Relaxed point defects in U2Mo3Ge4 (P21/c)

Each is one defect in a periodic cell, named by the atoms that it adds and removes. Nearby atoms may have rearranged, and its site needn't be the most stable one. Unless it was free, the lattice is the bulk crystal's, which may come from another functional.

One interstitial H atom (Ge8HMo6U4, net moment 8.2 μB), relaxed in r2SCAN with the lattice free:
19
Lattice="2.3437 0.0373 -6.5301 0.0246 -7.052 0.049 -4.6835 -14.0422 -6.4267" pbc="T T T"
Ge -3.093 -20.029 -10.547
U -1.265 -15.203 -10.007
Ge -1.033 -10.896 -8.977
Mo 1.044 -9.391 -8.077
Mo -2.379 -12.91 -8.031
Ge -0.237 -7.285 -7.393
U -2.363 -16.428 -6.862
H -2.198 -11.581 -6.54
Mo 2.301 -6.979 -6.508
U -0.026 -4.638 -6.15
Ge 1.98 -2.475 -5.675
Ge -2.201 -13.819 -5.535
Mo -3.394 -11.572 -5.033
Mo -0.042 -8.105 -4.882
Ge -1.351 -10.152 -4.075
Mo 1.148 -3.49 -3.277
U -1.168 -5.848 -2.964
Ge 0.73 -0.961 -2.401
Ge 0.213 -4.465 -0.943
